Relaxed surfaces of PtTa2W2 (P4/nmm)

Miller indices refer to the conventional cell with roughly a = 3.2 Å, c = 15.8 Å. A slab's termination, or an adsorbate's site, needn't be the most stable one. Unless it was free, the lattice is the bulk crystal's, which may come from another functional.

A (001) slab (2 Pt, 4 Ta and 4 W atoms), relaxed in r2SCAN:
10
Lattice="3.2403 0 0 0 3.2403 0 0 0 28.9676" pbc="T T F"
Pt 2.43 2.43 7.455
Ta 0.81 0.81 8.831
Ta 2.43 2.43 10.553
W 0.81 0.81 12.145
W 2.43 2.43 13.703
W 0.81 0.81 15.265
W 2.43 2.43 16.823
Ta 0.81 0.81 18.414
Ta 2.43 2.43 20.137
Pt 0.81 0.81 21.512

A (001) slab with H2O added as an adsorbate (2 H, 1 O, 8 Pt, 16 Ta and 16 W atoms), relaxed in r2SCAN with the first 20 atoms held:
43
Lattice="6.4807 0 0 0 6.4807 0 0 0 28.9676" pbc="T T F"
Pt 2.43 2.43 6.205
Pt 5.671 2.43 6.205
Pt 2.43 5.671 6.205
Pt 5.671 5.671 6.205
Ta 0.81 0.81 7.581
Ta 4.05 0.81 7.581
Ta 0.81 4.05 7.581
Ta 4.05 4.05 7.581
Ta 2.43 2.43 9.303
Ta 5.671 2.43 9.303
Ta 2.43 5.671 9.303
Ta 5.671 5.671 9.303
W 0.81 0.81 10.895
W 4.05 0.81 10.895
W 0.81 4.05 10.895
W 4.05 4.05 10.895
W 2.43 2.43 12.453
W 5.671 2.43 12.453
W 2.43 5.671 12.453
W 5.671 5.671 12.453
W 0.81 0.809 14.014
W 4.05 0.81 14.017
W 0.81 4.05 14.017
W 4.05 4.05 14.019
W 2.431 2.431 15.572
W 5.67 2.431 15.572
W 2.431 5.67 15.572
W 5.67 5.669 15.572
Ta 0.809 0.809 17.166
Ta 4.051 0.81 17.167
Ta 0.81 4.051 17.166
Ta 4.052 4.052 17.192
Ta 2.425 2.426 18.885
Ta 5.674 2.422 18.894
Ta 2.423 5.673 18.891
Ta 5.675 5.676 18.899
Pt 0.828 0.82 20.261
Pt 4.027 0.809 20.257
Pt 0.807 4.036 20.256
Pt 4.06 4.057 20.288
O 3.601 3.651 22.547
H 3.644 2.682 22.571
H 2.651 3.849 22.58

A (001) slab with H2O added as an adsorbate (2 H, 1 O, 8 Pt, 16 Ta and 16 W atoms), relaxed in r2SCAN with the first 20 atoms held:
43
Lattice="6.4807 0 0 0 6.4807 0 0 0 28.9676" pbc="T T F"
Pt 2.43 2.43 6.205
Pt 5.671 2.43 6.205
Pt 2.43 5.671 6.205
Pt 5.671 5.671 6.205
Ta 0.81 0.81 7.581
Ta 4.05 0.81 7.581
Ta 0.81 4.05 7.581
Ta 4.05 4.05 7.581
Ta 2.43 2.43 9.303
Ta 5.671 2.43 9.303
Ta 2.43 5.671 9.303
Ta 5.671 5.671 9.303
W 0.81 0.81 10.895
W 4.05 0.81 10.895
W 0.81 4.05 10.895
W 4.05 4.05 10.895
W 2.43 2.43 12.453
W 5.671 2.43 12.453
W 2.43 5.671 12.453
W 5.671 5.671 12.453
W 0.809 0.81 14.017
W 4.05 0.81 14.018
W 0.809 4.051 14.017
W 4.05 4.05 14.018
W 2.431 2.43 15.574
W 5.669 2.43 15.574
W 2.432 5.671 15.573
W 5.668 5.671 15.573
Ta 0.809 0.808 17.169
Ta 4.05 0.81 17.179
Ta 0.809 4.052 17.169
Ta 4.05 4.05 17.179
Ta 2.425 2.43 18.887
Ta 5.676 2.43 18.892
Ta 2.42 5.671 18.902
Ta 5.677 5.671 18.906
Pt 0.813 0.82 20.273
Pt 4.047 0.784 20.278
Pt 0.813 4.04 20.273
Pt 4.047 4.076 20.278
H 2.696 1.674 22.595
H 2.696 3.186 22.595
O 3.291 2.43 22.708

A (001) slab with NH3 added as an adsorbate (3 H, 1 N, 8 Pt, 16 Ta and 16 W atoms), relaxed in r2SCAN with the first 20 atoms held:
44
Lattice="6.4807 0 0 0 6.4807 0 0 0 28.9676" pbc="T T F"
Pt 2.43 2.43 6.205
Pt 5.671 2.43 6.205
Pt 2.43 5.671 6.205
Pt 5.671 5.671 6.205
Ta 0.81 0.81 7.581
Ta 4.05 0.81 7.581
Ta 0.81 4.05 7.581
Ta 4.05 4.05 7.581
Ta 2.43 2.43 9.303
Ta 5.671 2.43 9.303
Ta 2.43 5.671 9.303
Ta 5.671 5.671 9.303
W 0.81 0.81 10.895
W 4.05 0.81 10.895
W 0.81 4.05 10.895
W 4.05 4.05 10.895
W 2.43 2.43 12.453
W 5.671 2.43 12.453
W 2.43 5.671 12.453
W 5.671 5.671 12.453
W 0.81 0.81 14.02
W 4.05 0.809 14.018
W 0.81 4.05 14.018
W 4.05 4.05 14.014
W 2.43 2.429 15.572
W 5.671 2.429 15.572
W 2.43 5.67 15.572
W 5.671 5.67 15.572
Ta 0.81 0.81 17.195
Ta 4.05 0.809 17.166
Ta 0.81 4.048 17.166
Ta 4.05 4.049 17.168
Ta 2.435 2.431 18.898
Ta 5.666 2.431 18.898
Ta 2.433 5.664 18.895
Ta 5.668 5.664 18.895
Pt 0.81 0.81 20.303
Pt 4.05 0.797 20.252
Pt 0.81 4.042 20.252
Pt 4.05 4.059 20.262
N 0.81 0.716 22.496
H 1.638 0.221 22.806
H 6.462 0.221 22.806
H 0.81 1.655 22.88

A (001) slab with NH3 added as an adsorbate (3 H, 1 N, 8 Pt, 16 Ta and 16 W atoms), relaxed in r2SCAN with the first 20 atoms held:
44
Lattice="6.4807 0 0 0 6.4807 0 0 0 28.9676" pbc="T T F"
Pt 2.43 2.43 6.205
Pt 5.671 2.43 6.205
Pt 2.43 5.671 6.205
Pt 5.671 5.671 6.205
Ta 0.81 0.81 7.581
Ta 4.05 0.81 7.581
Ta 0.81 4.05 7.581
Ta 4.05 4.05 7.581
Ta 2.43 2.43 9.303
Ta 5.671 2.43 9.303
Ta 2.43 5.671 9.303
Ta 5.671 5.671 9.303
W 0.81 0.81 10.895
W 4.05 0.81 10.895
W 0.81 4.05 10.895
W 4.05 4.05 10.895
W 2.43 2.43 12.453
W 5.671 2.43 12.453
W 2.43 5.671 12.453
W 5.671 5.671 12.453
W 0.81 0.811 14.016
W 4.051 0.81 14.018
W 0.81 4.05 14.016
W 4.051 4.05 14.018
W 2.432 2.43 15.572
W 5.67 2.43 15.573
W 2.433 5.671 15.572
W 5.669 5.671 15.573
Ta 0.811 0.803 17.166
Ta 4.051 0.808 17.179
Ta 0.811 4.058 17.166
Ta 4.051 4.053 17.179
Ta 2.414 2.43 18.874
Ta 5.689 2.43 18.872
Ta 2.431 5.671 18.92
Ta 5.674 5.671 18.918
Pt 0.811 0.833 20.27
Pt 4.051 0.821 20.274
Pt 0.811 4.028 20.27
Pt 4.051 4.039 20.274
N 4.23 2.43 22.502
H 5.224 2.43 22.7
H 3.803 1.61 22.919
H 3.803 3.251 22.919
